Relaxed surfaces of Y2W3O12 (Pbcn)

Miller indices refer to the conventional cell with roughly a = 14.5 Å, b = 10.3 Å, c = 10.4 Å. A slab's termination, or an adsorbate's site, needn't be the most stable one. Unless it was free, the lattice is the bulk crystal's, which may come from another functional.

A (113) slab (192 O, 48 W and 32 Y atoms), relaxed in r2SCAN with the first 165 atoms held:
272
Lattice="17.2749 0 0 -0.2668 26.5437 0 0 0 31.4492" pbc="T T F"
O 3.482 23.159 11.948
O 12.952 0.488 11.951
O 13.259 22.154 11.985
O 10.384 2.217 12.137
O 13.014 11.956 12.064
O 15.532 26.463 12.054
O 15.804 20.768 12.151
W 11.949 13.349 12.337
O 11.254 19.78 12.264
O 3.937 9.939 12.423
O 6.214 1.742 12.471
O 14.102 4.95 12.488
O 15.262 16.276 12.463
O 8.544 7.432 12.646
Y 14.337 10.252 12.678
Y 5.557 23.535 12.683
W 2.507 18.102 12.829
W 11.144 18.102 12.829
O 7.554 14.055 12.934
W 14.739 21.946 12.943
O 1.314 8.362 13.032
O 2.157 16.375 13.035
O 10.344 22.867 13.021
O 15.578 23.501 13.075
W 1.79 2.215 13.223
O 5.465 4.674 13.154
O 10.469 12.818 13.162
W 6.581 15.509 13.232
O 12.788 14.541 13.344
O 7.693 23.998 13.281
Y 8.394 12.033 13.415
Y 16.889 25.316 13.42
O 15.743 8.691 13.507
O 6.258 11.282 13.511
O 4.903 15.039 13.55
O 10.014 25.718 13.461
O 1.146 0.603 13.6
Y 11.547 1.005 13.641
Y 2.767 14.288 13.645
O 12.693 17.63 13.554
O 15.648 11.78 13.717
O 3.468 2.323 13.78
W 4.58 10.812 13.829
W 9.371 24.106 13.838
O 0.692 13.503 13.899
O 5.696 21.647 13.907
O 12.858 2.82 13.986
O 0.817 3.454 14.04
O 9.004 9.946 14.026
O 9.846 17.959 14.029
W 13.696 4.375 14.117
O 3.607 12.266 14.127
W 0.017 8.219 14.232
W 8.654 8.219 14.232
Y 5.604 2.786 14.378
Y 14.099 16.069 14.383
O 2.616 18.889 14.414
O 13.174 10.045 14.598
O 7.224 16.382 14.638
O 14.334 21.371 14.573
O 4.947 24.578 14.59
W 16.487 12.972 14.724
O 17.182 6.541 14.797
O 12.632 5.553 14.91
O 0.777 24.104 14.924
O 15.422 14.365 14.996
O 12.637 26.402 15.007
O 7.679 3.162 15.113
O 15.177 4.167 15.076
O 7.105 8.04 15.079
O 15.483 25.833 15.11
O 9.952 7.471 15.182
O 7.167 19.508 15.193
O 10.224 1.776 15.279
O 4.537 9.769 15.265
O 5.673 0.788 15.392
W 6.102 20.901 15.465
O 0.367 9.295 15.599
O 8.255 12.502 15.616
O 15.364 17.491 15.551
O 9.414 23.828 15.591
Y -0.023 4.544 15.811
O 2.697 14.984 15.775
Y 8.49 17.804 15.806
W 5.297 25.654 15.957
W 13.935 25.654 15.957
W 9.159 2.954 16.072
O 4.763 3.876 16.149
O 1.706 21.607 16.062
O 9.997 4.509 16.203
O 12.742 15.914 16.16
O 13.584 23.927 16.163
O 16.892 12.226 16.283
O 4.622 20.37 16.29
O 2.113 5.006 16.409
W 13.218 9.767 16.351
W 0.733 23.062 16.36
Y 11.309 6.324 16.548
Y 2.547 19.585 16.544
O 6.94 22.093 16.472
O 4.434 6.726 16.589
O 9.895 16.243 16.635
O 0.411 18.835 16.639
O 12.574 8.155 16.728
O 16.33 22.591 16.678
O 6.846 25.182 16.683
Y 5.699 8.557 16.769
O 9.801 19.332 16.845
Y 14.195 21.841 16.774
O 14.895 9.875 16.909
O 0.116 2.655 17.035
W 3.79 5.115 16.967
W 16.008 18.364 16.957
O 12.12 21.055 17.027
O 7.011 10.372 17.115
O 12.245 11.006 17.168
W 7.849 11.927 17.246
O 3.157 17.498 17.155
O 3.999 25.511 17.157
O 15.035 19.818 17.255
W 2.807 15.771 17.361
W 11.444 15.771 17.361
Y 17.031 10.338 17.507
Y 8.252 23.621 17.511
O 14.044 26.441 17.543
O 8.753 2.379 17.701
O 16.641 5.587 17.718
O 7.327 17.597 17.726
O 1.377 23.934 17.767
O 11.335 14.093 17.925
W 10.639 20.524 17.852
O 6.784 13.105 18.038
O 12.471 5.113 18.053
O 7.056 7.41 18.135
O 9.575 21.917 18.125
O 9.903 6.842 18.238
O 1.831 10.714 18.241
O 9.33 11.719 18.204
O 1.258 15.592 18.208
O 1.586 0.516 18.321
O 4.105 15.023 18.311
O 4.377 9.328 18.407
O 15.964 17.321 18.393
O 17.101 8.34 18.52
W 0.521 1.91 18.594
O 3.834 4.836 18.719
O 11.794 16.847 18.728
O 2.408 20.054 18.744
O 9.517 25.043 18.679
Y 11.405 12.096 18.939
O 14.125 22.536 18.903
Y 2.642 25.356 18.934
W 8.354 6.663 19.085
W 16.992 6.663 19.085
O 13.401 2.616 19.191
W 3.312 10.506 19.2
O 8.004 4.935 19.291
O 16.191 11.428 19.277
O 4.15 12.061 19.331
O 6.895 23.466 19.288
O 16.316 1.379 19.419
O 11.045 19.778 19.411
W 12.428 4.07 19.488
O 13.54 12.558 19.537
W 7.37 17.319 19.479
O 0.589 6.408 7.638
O 7.309 21.827 8.315
O 16.584 9.384 8.461
O 12.711 8.843 8.618
Y -0.07 14.122 8.649
O 1.816 4.127 8.794
O 1.868 14.886 8.765
O 4.463 13.632 8.929
W 0.806 5.604 9.127
O -0.039 12.134 9.086
O 2.474 24.126 9.466
O 4.324 16.405 9.622
O 14.103 26.298 9.59
W 17.13 10.392 9.723
W 3.469 14.804 9.675
O 15.943 15.315 9.735
Y 3.155 2.79 9.841
O 16.473 5.124 9.78
O 13.417 6.348 9.794
W 7.509 21.299 9.927
O 9.484 4.17 10.044
W 12.503 7.881 10.017
O 6.809 19.597 10.04
O 7.425 0.742 10.099
O 4.575 1.227 10.068
O 10.709 7.505 10.18
O 12.345 3.565 10.33
O 1.696 6.705 10.26
O 1.48 9.823 10.256
O 13.61 16.941 10.255
O 16.127 18.212 10.297
O 9.278 21.406 10.342
Y 14.431 4.474 10.417
O 4.471 4.36 10.482
O 1.216 21.739 10.511
Y 5.624 17.913 10.562
O 14.923 2.372 10.69
W 15.221 16.697 10.738
O 11.555 14 10.791
Y -0.088 20.077 10.764
O 6.948 5.817 10.89
W 2.023 23.359 10.931
Y 9.189 6.237 10.964
O 15.957 10.325 11.04
O 6.563 22.359 10.979
W 6.013 0.649 11.065
W 14.5 0.639 11.061
W 10.775 3.641 11.157
O 3.128 14.264 11.328
O 1.801 2.503 11.442
Y 2.647 8.365 11.396
O 13.142 8.784 11.426
O 10.733 17.104 11.49
Y 11.115 21.665 11.508
W 5.35 5.465 11.579
O 5.516 25.51 11.614
O 4.411 6.971 11.694
O 6.662 16.568 11.774
O 0.865 24.415 11.77
O 1.225 18.852 11.857
O 4.059 18.347 11.965
O 10.692 5.105 12.178
O 16.599 24.08 19.541
Y 14.09 0.523 19.617
O 1.359 3.106 19.63
Y 5.354 13.928 19.673
O 11.968 0.149 19.757
Y 8.629 2.841 19.843
O 10.705 3.591 19.838
O 6.742 15.638 19.791
O 4.001 23.889 19.782
Y -0.059 16.187 19.897
O 4.026 0.475 19.995
O 1.248 6.144 19.953
O 15.981 14.341 19.954
W 15.256 12.682 20.142
O 8.962 17.413 20.078
W 15.024 23.58 20.127
W 10.07 26.008 20.092
O 15.688 6.552 20.181
O 6.476 2.234 20.257
O 0.621 18.256 20.274
O 6.293 18.541 20.3
W 1.443 19.863 20.252
O 0.286 21.114 20.336
O 9.215 0.853 20.403
Y 2.616 4.581 20.474
W 5.558 23.245 20.461
O 14.148 25.173 20.452
O 8.458 7.452 20.614
O 2.921 9.916 20.766
O 13.054 4.899 20.852
W 4.947 1.663 21.011
O 5.356 21.497 20.953
O 1.633 15.73 21.223
O 3.906 3.132 21.354
O 4.325 14.557 21.444
Y 4.77 19.491 21.453
O 10.133 25.026 21.487
O 2.679 20.006 21.567
O 15.212 22.742 21.615
O 15.248 12.29 21.802
O 3.989 17.446 21.886
O 5.929 24.149 21.856
W 3.212 15.831 22.096
O 5.31 0.948 22.513
O 2.962 15.556 23.761

A (120) slab (144 O, 36 W and 24 Y atoms), relaxed in r2SCAN with the first 112 atoms held:
204
Lattice="10.1581 0 0 0 29.8439 0 0 0 31.7904" pbc="T T F"
O 3.391 4.589 12.012
W 6.254 20.412 11.997
W 7.619 3.317 12.104
O 2.179 28.139 12.07
O 9.265 16.09 12.311
O 0.893 20.214 12.382
W 2.54 3.143 12.589
O 7.979 8.165 12.623
O 6.767 1.871 12.681
W 3.904 15.893 12.696
O 4.87 28.972 12.801
O 5.78 10.019 12.851
Y 5.404 12.253 12.897
O 4.87 14.421 12.934
O 2.179 15.528 12.896
Y 0.325 27.17 12.911
W 6.254 8.32 13.009
O 9.457 10.891 13.162
O 6.455 24.383 13.217
O 3.703 1.985 13.259
O 0.893 8.229 13.432
O 8.47 4.069 13.467
O 5.972 19.768 13.627
O 3.391 23.928 13.592
O 1.376 3.614 13.842
O 8.782 26.012 13.799
O 4.378 17.106 13.896
W 1.175 19.677 14.05
Y 5.404 0.827 14.147
O 9.949 13.576 14.125
O 7.258 12.469 14.162
Y 0.325 15.744 14.162
O 0.701 17.978 14.208
O 9.949 28.869 14.258
W 8.983 12.104 14.363
O 2.9 19.832 14.436
O 1.688 26.126 14.378
W 7.619 24.854 14.47
O 5.972 7.783 14.677
O 4.186 11.907 14.747
O 8.47 23.408 15.046
W 2.54 24.68 14.955
O 7.258 29.702 14.989
W 1.175 7.586 15.062
O 9.457 1.712 15.217
O 0.209 20.664 15.167
Y 9.833 3.946 15.263
O 0.209 6.114 15.3
O 2.9 7.221 15.262
Y 4.754 18.863 15.277
W 8.983 0.013 15.375
O 5.78 2.584 15.528
O 8.782 16.076 15.582
O 1.376 23.522 15.625
O 6.767 25.606 15.833
O 4.186 29.765 15.798
O 9.265 11.461 15.993
O 1.688 15.621 15.958
O 6.455 17.705 16.165
O 3.703 25.151 16.208
O 0.701 8.799 16.262
W 3.904 11.37 16.416
O 7.979 4.162 16.528
O 5.288 5.269 16.491
Y 4.754 7.437 16.527
Y 9.833 22.364 16.513
O 4.378 9.671 16.574
O 5.288 20.562 16.624
W 6.254 3.797 16.728
O 3.391 17.819 16.744
O 2.179 11.525 16.802
W 7.619 16.547 16.835
O 9.265 29.32 17.043
O 0.893 3.6 17.113
W 2.54 16.373 17.321
O 6.767 15.101 17.412
O 7.979 21.394 17.355
W 3.904 29.122 17.428
O 4.87 12.357 17.532
Y 0.325 10.556 17.643
O 5.78 23.249 17.582
Y 5.404 25.483 17.629
O 2.179 28.758 17.628
W 6.254 21.55 17.741
O 4.87 27.651 17.665
O 6.455 7.769 17.948
O 9.457 24.12 17.894
O 3.703 15.214 17.991
O 8.47 17.299 18.198
O 0.893 21.458 18.164
O 3.391 7.314 18.324
O 5.972 3.154 18.358
O 8.782 9.398 18.531
O 4.378 0.492 18.628
O 1.376 16.844 18.574
W 1.175 3.063 18.781
O 0.701 1.363 18.94
Y 5.404 14.057 18.879
O 7.258 25.699 18.894
O 9.949 26.806 18.857
Y 0.325 28.973 18.893
O 9.949 12.255 18.99
O 1.688 9.512 19.11
W 8.983 25.334 19.094
O 2.9 3.218 19.168
W 7.619 8.239 19.201
O 5.972 21.013 19.409
O 4.186 25.136 19.479
W 2.54 8.066 19.687
O 7.258 13.087 19.72
O 8.47 6.793 19.778
W 1.175 20.815 19.794
O 0.881 6.808 7.717
O 9.644 28.026 8.148
O 8.567 12.586 8.654
O 0.972 24.907 8.869
O 3.727 10.309 9.112
O 0.621 4.386 9.165
W 1.199 6.1 9.236
O 1.872 12.536 9.209
Y 0.225 13.883 9.201
O 1.179 0.201 9.432
O 8.789 0.666 9.388
O 3.017 6.069 9.482
O 8.678 15.547 9.54
W 9.831 29.028 9.525
Y 0.249 2.183 9.563
O 4.156 28.605 10.067
W 2.707 11.206 10.158
O 1.034 15.71 10.195
W 8.3 11.945 10.296
O 9.708 18.292 10.25
O 0.271 22.505 10.292
O 8.603 10.19 10.358
W 1.186 24.108 10.363
O 0.374 7.095 10.496
W 9.668 16.523 10.631
O 2.942 23.76 10.559
Y 4.69 5.669 10.742
Y 9.822 20.5 10.693
O 1.476 10.083 10.838
O 5.719 19.284 10.827
O 8.869 2.899 10.95
O 6.754 12.359 11.046
O 9.638 12.893 11.015
O 4.145 16.497 11.102
O 9.603 28.142 11.081
O 1.686 2.423 11.228
O 6.439 4.433 11.299
O 3.699 11.856 11.484
W 3.915 27.978 11.644
Y 9.95 9.005 11.69
O 8.037 20.694 11.714
O 5.39 21.966 11.726
O 0.651 25.201 11.675
O 4.454 26.244 11.683
O 5.264 7.349 11.855
Y 4.666 24.074 11.876
O 0.185 4.034 19.936
Y 9.745 17.152 19.915
Y 4.871 2.378 20.1
W 8.994 13.248 20.146
O 9.533 14.983 20.107
O 5.73 16.026 20.116
O 0.311 19.261 20.065
O 2.958 20.532 20.076
O 8.778 29.371 20.307
O 1.36 6.95 20.491
O 6.765 8.96 20.562
O 4.524 13.085 20.709
O 9.224 24.73 20.688
O 1.675 28.867 20.745
O 3.79 8.484 20.841
O 4.559 28.334 20.775
O 6.555 1.3 20.952
Y 9.769 5.714 21.048
O 0.64 21.943 20.963
Y 4.743 20.727 21.098
O 8.021 17.467 21.232
W 4.589 24.704 21.16
O 5.453 4.287 21.295
O 3.524 1.193 21.433
W 6.265 17.119 21.428
O 5.35 18.721 21.499
O 4.629 22.934 21.54
W 3.221 29.281 21.494
W 7.786 0.177 21.632
O 6.113 25.516 21.596
O 9.235 12.622 21.723
Y 5.328 9.2 22.228
O 3.599 25.68 22.25
O 8.096 5.314 22.308
W 4.752 12.199 22.266
O 3.71 10.717 22.402
O 6.258 11.182 22.358
W 6.278 5.283 22.554
O 5.7 6.997 22.626
Y 5.304 27.344 22.589
O 6.951 28.691 22.581
O 8.806 1.074 22.678
O 6.051 16.32 22.921
O 3.488 28.64 23.137
O 4.565 13.201 23.643
O 5.96 4.574 24.073

A (121) slab (144 O, 36 W and 24 Y atoms), relaxed in r2SCAN with the first 92 atoms held:
204
Lattice="17.3378 0 0 -5.4347 19.2892 0 0 0 29.7174" pbc="T T F"
O 12.855 3.157 11.939
W -1.488 6.233 11.862
O -1.507 8.003 11.978
O -0.576 12.393 12.045
O 9.728 6.605 12.107
Y -1.152 10.214 12.065
Y 1.184 0.119 12.339
O 4.634 6.281 12.305
O 2.4 17.367 12.293
O 5.166 18.19 12.27
O 9.71 13 12.411
O 5.082 13.283 12.369
O -3.758 14.973 13.017
O 6.753 2.403 13.123
Y 10.202 8.565 13.089
O 3.552 10.606 13.136
O 0.87 14.69 13.059
O 0.786 9.783 13.158
O 1.658 2.079 13.321
O 6.527 15.58 13.383
Y 7.103 17.759 13.364
O 12.893 0.681 13.45
O -1.469 5.527 13.489
W 12.874 2.451 13.566
O -2.753 18.458 13.75
O 10.604 10.655 13.843
W 5.293 14.362 13.762
O 11.492 19.024 13.885
W 2.317 9.713 14.046
W 10.157 12.364 14.006
O 2.564 4.708 14.133
O -2.106 10.488 14.075
O 3.761 15.184 14.106
O 2.809 8.017 14.238
Y 1.824 16.353 14.222
O 11.429 2.983 14.449
O 14.319 2.993 14.443
O -0.153 17.372 14.415
O 9.081 17.465 14.358
Y 4.16 6.258 14.497
O 11.553 7.53 14.535
O 8.564 8.423 14.612
W 1.777 3.214 14.68
O 5.657 4.57 14.697
O 11.54 13.269 14.651
W 6.633 3.092 14.754
O 11.68 16.377 15.02
W -1.777 17.732 15.038
W 10.704 17.854 14.963
O 5.798 7.678 15.067
O 8.774 12.524 15.105
O 5.785 13.416 15.182
Y 13.178 14.688 15.22
O 0.153 3.574 15.303
O 3.019 17.954 15.275
O 5.908 17.964 15.269
O 8.257 3.482 15.359
Y 15.514 4.594 15.495
O -2.809 12.929 15.479
O 13.576 5.763 15.612
O 2.106 10.459 15.642
O -2.564 16.238 15.585
W 7.181 8.582 15.711
W -2.317 11.234 15.672
O 5.846 1.923 15.833
O 6.734 10.292 15.874
O 2.753 2.489 15.968
W 12.045 6.585 15.955
O 1.469 15.42 16.228
W 4.464 18.496 16.151
O 9.879 0.976 16.267
O 10.81 5.367 16.334
Y 10.235 3.187 16.354
O -1.658 18.868 16.396
O 13.786 10.34 16.582
O -0.786 11.164 16.559
Y 7.136 12.382 16.629
O 10.585 18.544 16.594
O 3.758 5.974 16.701
O -0.87 6.257 16.658
O 12.256 7.663 17.349
O 7.628 7.946 17.306
Y 4.25 1.539 17.378
O 12.172 2.757 17.447
O 14.938 3.58 17.425
O 12.704 14.666 17.412
O 7.609 14.342 17.61
O 0.576 8.553 17.673
Y 1.152 10.733 17.653
O 1.507 12.944 17.74
O 4.483 17.79 17.778
W 1.488 14.714 17.856
O 1.339 10.19 7.702
O 16.775 1.171 8.035
O 3.535 1.033 8.303
O 8.069 17.607 8.615
O 0.372 3.698 8.923
O 12.848 9.428 8.963
O 1.526 7.64 9.058
O 7.789 9.144 9.063
W 1.495 9.464 9.244
Y -1.048 15.84 9.184
O -0.75 17.851 9.29
W -0.626 2.235 9.361
Y 1.415 5.509 9.415
O 8.771 6.049 9.477
O 14.993 2.833 9.57
O 5.352 6.842 9.616
W 4.214 0.319 9.699
O 9.108 15.107 9.75
O 8.588 11.762 9.786
O 3.827 17.403 9.844
W 8.948 16.943 9.943
O 11.4 5.073 10.045
O 2.957 10.145 10.046
O 10.54 17.646 9.952
Y 13.281 4.067 10.099
O 3.285 4.926 10.096
O 5.644 1.263 10.184
O 0.073 9.944 10.214
O 11.699 11.769 10.166
O 0.232 14.56 10.222
O -2.761 15.453 10.244
Y 10.045 13.282 10.284
W 7.781 10.256 10.355
W 12.624 10.244 10.456
O 6.108 4.273 10.671
W 9.738 5.435 10.738
W 4.89 5.586 10.677
O 0.028 1.421 10.822
O 6.058 10.668 10.807
O 11.803 14.714 10.803
O 14.465 5.663 10.889
O 2.985 0.289 10.982
O 8.566 0.661 11.011
Y 7.338 2.46 11.054
O 0.024 5.753 11.066
O 14.261 10.627 11.133
O 9.022 3.857 11.232
Y 4.188 11.51 11.289
W 3.647 18.238 11.336
O 2.212 12.777 11.369
W -4.168 15.602 11.421
O 8.117 17.393 11.505
O 11.755 9.145 11.577
O -4.539 17.299 11.637
O 8.671 9.571 11.748
W 0.687 13.585 11.692
W -0.687 7.361 18.026
O 8.667 11.375 17.969
O 4.539 3.648 18.081
O 5.583 11.802 18.14
O 9.221 3.553 18.213
W 4.168 5.344 18.296
O -2.212 8.169 18.348
W 13.691 2.708 18.382
Y 13.15 9.437 18.428
O 8.316 17.09 18.485
O 3.077 10.319 18.585
O 14.206 0.997 18.706
O 2.449 1.368 18.736
O -0.024 15.193 18.651
Y 10 18.486 18.663
O 2.872 15.283 18.828
O 5.407 0.236 18.895
O 5.535 6.233 18.914
O 11.28 10.279 18.91
W 12.447 15.36 19.041
W 7.6 15.512 18.979
O 11.23 16.674 19.046
W 4.713 10.703 19.261
Y 7.292 7.664 19.433
W 9.557 10.691 19.363
O 17.128 0.395 19.533
O 2.761 5.493 19.473
O -0.232 6.386 19.495
O -0.073 11.002 19.503
O 5.639 9.178 19.552
O -3.285 16.021 19.621
Y 4.057 16.88 19.618
O -2.957 10.802 19.672
O 5.938 15.874 19.672
O 6.798 3.3 19.765
W 8.389 4.003 19.775
O 13.511 3.543 19.873
O 8.75 9.184 19.932
W 1.221 1.338 20.018
O 8.23 5.839 19.968
O 11.985 14.104 20.101
O 2.344 18.114 20.147
O 8.566 14.898 20.24
Y -1.415 15.438 20.302
O 0.75 3.095 20.428
W 0.626 18.712 20.356
Y 1.048 5.106 20.534
W -1.495 11.483 20.473
O 9.548 11.803 20.655
O -1.526 13.306 20.66
O 4.489 11.518 20.754
O -0.372 17.248 20.795
O 9.269 3.339 21.102
O 1.9 0.624 21.415
O 5.997 0.486 21.682
O -1.339 10.757 22.015
